Relaxed crystal structures

Ge2SeS (Pmc21), relaxed in r2SCAN:
{"group": "Pmc2_1", "cell": {"a": 3.691, "b": 4.625, "c": 10.989}, "sites": [["Ge", "2a", 0, 0.8617, 0.122], ["Ge", "2b", 0.5, 0.6047, 0.8658], ["S", "2a", 0, 0.2653, 0.8357], ["Se", "2b", 0.5, 0.2349, 0.141]]}

SrGeTeS (Pmn21), relaxed in r2SCAN:
{"group": "Pmn2_1", "cell": {"a": 4.231, "b": 12.28, "c": 4.324}, "sites": [["Ge", "2a", 0, 0.1242, 0.05], ["Te", "2a", 0, 0.8887, -0.0262], ["S", "2a", 0, 0.3754, 0.0838], ["Sr", "2a", 0, 0.6197, 0.0843]]}

SrGeTeS (Pmn21), relaxed in r2SCAN:
{"group": "Pmn2_1", "cell": {"a": 4.227, "b": 24.509, "c": 4.317}, "sites": [["Te", "2a", 0, 0.8194, 0.98], ["Ge", "2a", 0, 0.9352, 0.0593], ["Te", "2a", 0, 0.0641, 0.9903], ["Ge", "2a", 0, 0.182, 0.0545], ["S", "2a", 0, 0.3143, 0.0719], ["Sr", "2a", 0, 0.4379, 0.0728], ["S", "2a", 0, 0.5613, 0.0727], ["Sr", "2a", 0, 0.6832, 0.0727]]}

Sn3GeTeS3 (Pmn21), relaxed in r2SCAN:
{"group": "Pmn2_1", "cell": {"a": 3.991, "b": 23.067, "c": 4.642}, "sites": [["Ge", "2a", 0, 0.9393, 0.11], ["Te", "2a", 0, 0.0569, 0.0135], ["Sn", "2a", 0, 0.1939, 0.423], ["S", "2a", 0, 0.3042, 0.5568], ["Sn", "2a", 0, 0.4368, 0.2063], ["S", "2a", 0, 0.548, 0.073], ["Sn", "2a", 0, 0.6799, 0.4249], ["S", "2a", 0, 0.7904, 0.5561]]}

SrGeTeS (P21/m), relaxed in r2SCAN:
{"group": "P2_1/m", "cell": {"a": 4.308, "b": 4.231, "c": 24.633, "beta": 88.4}, "sites": [["Te", "2e", 0.8057, 0.25, 0.8181], ["Ge", "2e", 0.7135, 0.25, 0.9312], ["Te", "2e", 0.7207, 0.25, 0.0658], ["Ge", "2e", 0.7619, 0.25, 0.1812], ["S", "2e", 0.7791, 0.25, 0.3151], ["Sr", "2e", 0.76, 0.25, 0.4381], ["S", "2e", 0.7402, 0.25, 0.561], ["Sr", "2e", 0.7198, 0.25, 0.6823]]}

Sr7Ge2Te2S7 (Pmn21), relaxed in r2SCAN:
{"group": "Pmn2_1", "cell": {"a": 4.252, "b": 54.672, "c": 4.293}, "sites": [["Te", "2a", 0, 0.9192, 0.982], ["Ge", "2a", 0, 0.9717, 0.0597], ["Te", "2a", 0, 0.0285, 0.9901], ["Ge", "2a", 0, 0.0819, 0.0578], ["S", "2a", 0, 0.1404, 0.0731], ["Sr", "2a", 0, 0.1959, 0.0743], ["S", "2a", 0, 0.2513, 0.0742], ["Sr", "2a", 0, 0.3066, 0.0743], ["S", "2a", 0, 0.3618, 0.0742], ["Sr", "2a", 0, 0.4171, 0.0742], ["S", "2a", 0, 0.4724, 0.0742], ["Sr", "2a", 0, 0.5276, 0.0742], ["S", "2a", 0, 0.5829, 0.0742], ["Sr", "2a", 0, 0.6382, 0.0742], ["S", "2a", 0, 0.6934, 0.0743], ["Sr", "2a", 0, 0.7487, 0.0742], ["S", "2a", 0, 0.8038, 0.0742], ["Sr", "2a", 0, 0.8585, 0.074]]}

Ca3Ge3Te2S4 (P-3m1), relaxed in r2SCAN:
{"group": "P-3m1", "cell": {"a": 4.074, "c": 19.907}, "sites": [["Ge", "1a", 0, 0, 0], ["Te", "2d", "1/3", "2/3", 0.0898], ["Ge", "2d", "1/3", "2/3", 0.8208], ["S", "2c", 0, 0, 0.2548], ["Ca", "2d", "1/3", "2/3", 0.3362], ["S", "2d", "1/3", "2/3", 0.5819], ["Ca", "1b", 0, 0, 0.5]]}

BaGeTeS (Pmn21), relaxed in r2SCAN:
{"group": "Pmn2_1", "cell": {"a": 4.332, "b": 12.2, "c": 4.597}, "sites": [["Ge", "2a", 0, 0.1333, 0.07], ["Te", "2a", 0, 0.9003, 0.9403], ["S", "2a", 0, 0.3747, 0.2575], ["Ba", "2a", 0, 0.6332, 0.2584]]}

Sr7Ge2Te2S7 (Pmn21), relaxed in r2SCAN:
{"group": "Pmn2_1", "cell": {"a": 4.252, "b": 108.971, "c": 4.295}, "sites": [["Te", "2a", 0, 0.9044, 0.982], ["Ge", "2a", 0, 0.9308, 0.0643], ["Te", "2a", 0, 0.9589, 1.0026], ["Ge", "2a", 0, 0.9858, 0.079], ["Te", "2a", 0, 0.0139, 1.0065], ["Ge", "2a", 0, 0.0407, 0.076], ["Te", "2a", 0, 0.0693, 0.9942], ["Ge", "2a", 0, 0.0961, 0.0581], ["S", "2a", 0, 0.1255, 0.0679], ["Sr", "2a", 0, 0.1533, 0.0689], ["S", "2a", 0, 0.1811, 0.0687], ["Sr", "2a", 0, 0.2088, 0.0686], ["S", "2a", 0, 0.2365, 0.0686], ["Sr", "2a", 0, 0.2643, 0.0686], ["S", "2a", 0, 0.292, 0.0686], ["Sr", "2a", 0, 0.3197, 0.0687], ["S", "2a", 0, 0.3475, 0.0687], ["Sr", "2a", 0, 0.3752, 0.0688], ["S", "2a", 0, 0.4029, 0.0688], ["Sr", "2a", 0, 0.4307, 0.0688], ["S", "2a", 0, 0.4584, 0.0689], ["Sr", "2a", 0, 0.4861, 0.0689], ["S", "2a", 0, 0.5139, 0.0689], ["Sr", "2a", 0, 0.5416, 0.0689], ["S", "2a", 0, 0.5693, 0.0688], ["Sr", "2a", 0, 0.5971, 0.0688], ["S", "2a", 0, 0.6248, 0.0688], ["Sr", "2a", 0, 0.6525, 0.0687], ["S", "2a", 0, 0.6803, 0.0686], ["Sr", "2a", 0, 0.708, 0.0686], ["S", "2a", 0, 0.7357, 0.0686], ["Sr", "2a", 0, 0.7634, 0.0686], ["S", "2a", 0, 0.7912, 0.0686], ["Sr", "2a", 0, 0.8189, 0.0687], ["S", "2a", 0, 0.8466, 0.0688], ["Sr", "2a", 0, 0.874, 0.0687]]}

Sr7Ge2Te2S7 (P3m1), relaxed in r2SCAN:
{"group": "P3m1", "cell": {"a": 4.266, "c": 62.752}, "sites": [["Sr", "1a", 0, 0, 0], ["S", "1b", "1/3", "2/3", 0.0275], ["Sr", "1c", "2/3", "1/3", 0.0556], ["S", "1a", 0, 0, 0.0832], ["Sr", "1b", "1/3", "2/3", 0.1113], ["S", "1c", "2/3", "1/3", 0.1389], ["Sr", "1a", 0, 0, 0.1669], ["S", "1b", "1/3", "2/3", 0.1946], ["Sr", "1c", "2/3", "1/3", 0.2226], ["S", "1a", 0, 0, 0.2502], ["Sr", "1b", "1/3", "2/3", 0.2783], ["S", "1c", "2/3", "1/3", 0.3059], ["Sr", "1a", 0, 0, 0.3339], ["S", "1b", "1/3", "2/3", 0.3616], ["Sr", "1c", "2/3", "1/3", 0.3896], ["S", "1a", 0, 0, 0.4172], ["Sr", "1b", "1/3", "2/3", 0.4453], ["S", "1c", "2/3", "1/3", 0.4729], ["Sr", "1a", 0, 0, 0.5009], ["S", "1b", "1/3", "2/3", 0.5286], ["Sr", "1c", "2/3", "1/3", 0.5566], ["S", "1a", 0, 0, 0.5842], ["Sr", "1b", "1/3", "2/3", 0.6123], ["S", "1c", "2/3", "1/3", 0.6399], ["Sr", "1a", 0, 0, 0.6679], ["S", "1b", "1/3", "2/3", 0.6955], ["Sr", "1c", "2/3", "1/3", 0.7236], ["S", "1a", 0, 0, 0.7507], ["Ge", "1b", "1/3", "2/3", 0.7738], ["Te", "1c", "2/3", "1/3", 0.8011], ["Ge", "1a", 0, 0, 0.8286], ["Te", "1b", "1/3", "2/3", 0.8559], ["Ge", "1c", "2/3", "1/3", 0.8833], ["Te", "1a", 0, 0, 0.9106], ["Ge", "1b", "1/3", "2/3", 0.938], ["Te", "1c", "2/3", "1/3", 0.9652]]}
